Relaxed structures from a DFT study of an adlayer of N(CH3)2 on Al-terminated Al3Ta(110)

They can include metastable forms and reference structures, such as a clean host or a free molecule. Learned potentials proposed many of the starting structures, and made any amorphous part.

A slab (Al66C20H60N10Ta18), relaxed in rev-vdW-DF2 with the first 48 atoms held:
174
Lattice="10.8783 0 0 -2.7196 12.8247 0 0 0 25" pbc="T T F"
Al 1.36 2.138 6
Al 4.079 2.138 6
Al 6.799 2.138 6
Al 9.518 2.138 6
Al -1.36 6.412 6
Al 1.36 6.412 6
Al 4.079 6.412 6
Al 6.799 6.412 6
Al -1.36 10.687 6
Al 1.36 10.687 6
Al 4.079 10.687 6
Al 6.799 10.687 6
Al 0 0 7.36
Ta 2.72 0 7.36
Al 5.439 0 7.36
Ta 8.159 0 7.36
Ta 0 4.275 7.36
Al 2.72 4.275 7.36
Ta 5.439 4.275 7.36
Al 8.159 4.275 7.36
Al 0 8.55 7.36
Ta 2.72 8.55 7.36
Al 5.439 8.55 7.36
Ta 8.159 8.55 7.36
Al 1.36 2.138 8.72
Al 4.079 2.138 8.72
Al 6.799 2.138 8.72
Al 9.518 2.138 8.72
Al -1.36 6.412 8.72
Al 1.36 6.412 8.72
Al 4.079 6.412 8.72
Al 6.799 6.412 8.72
Al -1.36 10.687 8.72
Al 1.36 10.687 8.72
Al 4.079 10.687 8.72
Al 6.799 10.687 8.72
Ta 0 0 10.079
Al 2.72 0 10.079
Ta 5.439 0 10.079
Al 8.159 0 10.079
Al 0 4.275 10.079
Ta 2.72 4.275 10.079
Al 5.439 4.275 10.079
Ta 8.159 4.275 10.079
Ta 0 8.55 10.079
Al 2.72 8.55 10.079
Ta 5.439 8.55 10.079
Al 8.159 8.55 10.079
Al 1.357 2.121 11.337
Al 6.781 2.139 11.351
Al 9.523 2.118 11.431
Al 4.076 6.415 11.407
Al 4.06 2.145 11.476
Al -1.354 10.718 11.485
Al 1.366 10.698 11.477
Al 4.096 10.7 11.483
Al 6.808 10.707 11.477
Al -1.354 6.402 11.572
Al 1.352 6.37 11.599
Al 6.814 6.406 11.629
Ta 2.715 0.031 12.72
Ta 8.147 0.05 12.735
Ta -0.003 4.13 12.712
Ta 5.384 4.229 12.731
Ta 2.748 8.562 12.749
Ta 8.226 8.635 12.73
Al 8.123 4.18 12.836
Al 10.85 0.044 12.882
Al 5.421 0.07 12.892
Al 2.704 4.275 12.917
Al 0.027 8.567 12.875
Al 5.503 8.476 12.951
Al 1.366 2.096 13.895
Al 6.753 2.162 13.947
H -1.005 5.47 14.002
Al 4.146 6.373 14.098
Al 4.21 10.706 14.241
Al 9.441 2.16 14.339
Al 1.467 10.744 14.278
Al 6.935 10.683 14.287
Al -1.269 10.77 14.306
Al 4.023 2.126 14.388
Al 1.621 7.023 14.625
H 0.151 4.417 15.013
C -0.588 5.249 15.038
Al 9.073 7.544 15.018
H 2.205 4.293 15.464
H 6.981 5.79 15.541
H 9.435 4.877 15.631
N -0.041 6.501 15.563
N 2.883 11.169 15.613
H 0.864 0.414 15.729
N 5.592 10.315 15.65
N 0.119 10.48 15.719
N 8.262 11.261 15.693
H 6.49 0.267 15.794
N 3.007 6.234 15.849
H 4.918 8.317 15.823
H 0.187 12.565 15.913
H 4.758 0.265 16.001
H 10.009 0.322 15.965
H 6.641 8.475 16.028
H 5.474 12.365 15.998
H 2.704 9.17 16.101
N 9.399 2.447 16.208
H 3.817 4.302 16.164
C 2.853 4.814 16.183
H 5.574 4.975 16.23
H 0.94 8.593 16.167
C 2.936 12.512 16.207
C -2.651 12.64 16.193
N 3.923 2.133 16.277
H 7.168 4.188 16.264
C 5.681 8.979 16.255
H 0.479 3.215 16.441
C 6.654 5.16 16.388
H 8.336 9.296 16.387
H 1.902 1.625 16.543
H 7.521 1.565 16.548
H -0.79 8.69 16.514
C 0.15 9.272 16.519
H 5.917 2.715 16.56
C 2.868 10.117 16.63
C 5.557 11.447 16.595
C 0.148 11.683 16.567
C 8.301 10.309 16.803
C -0.382 2.886 17.036
C 0.161 6.304 17.011
C 2.792 1.871 17.127
C 8.381 1.951 17.103
C 5.023 2.476 17.141
C 3.463 6.857 17.117
H 3.481 7.939 17.068
H 2.434 4.69 17.193
H 0.796 5.438 17.216
H 3.801 10.027 17.19
H 6.444 11.552 17.212
H 1.017 11.697 17.232
H -0.726 11.777 17.212
H 5.546 9.016 17.347
H 4.721 11.408 17.295
H 3.066 12.454 17.298
H -2.506 12.667 17.286
H 4.475 6.509 17.386
H 2.084 10.264 17.378
H -0.811 6.083 17.507
H 0.6 7.182 17.496
Al 8.09 7.199 17.5
H 7.432 10.335 17.468
H -1.71 10.434 17.456
N 6.951 5.818 17.64
H 0.339 9.489 17.581
H -0.022 2.075 17.704
H -0.688 3.716 17.709
H 2.988 1.036 17.837
H 8.759 1.131 17.758
H 5.273 1.652 17.844
H 2.543 2.743 17.768
H 8.016 2.745 17.787
H 4.785 3.352 17.778
H 2.783 6.569 17.938
C 6.509 5.15 18.845
H 6.837 4.093 18.883
H 5.404 5.143 18.951
N 8.215 8.087 19.094
H -0.568 8.298 19.214
H 6.123 7.997 19.375
H 6.926 5.659 19.727
C -1.485 8.648 19.712
H -1.474 9.763 19.697
C 7.016 8.465 19.818
H 6.855 9.567 19.819
H -1.409 8.349 20.777
H 7.062 8.151 20.882
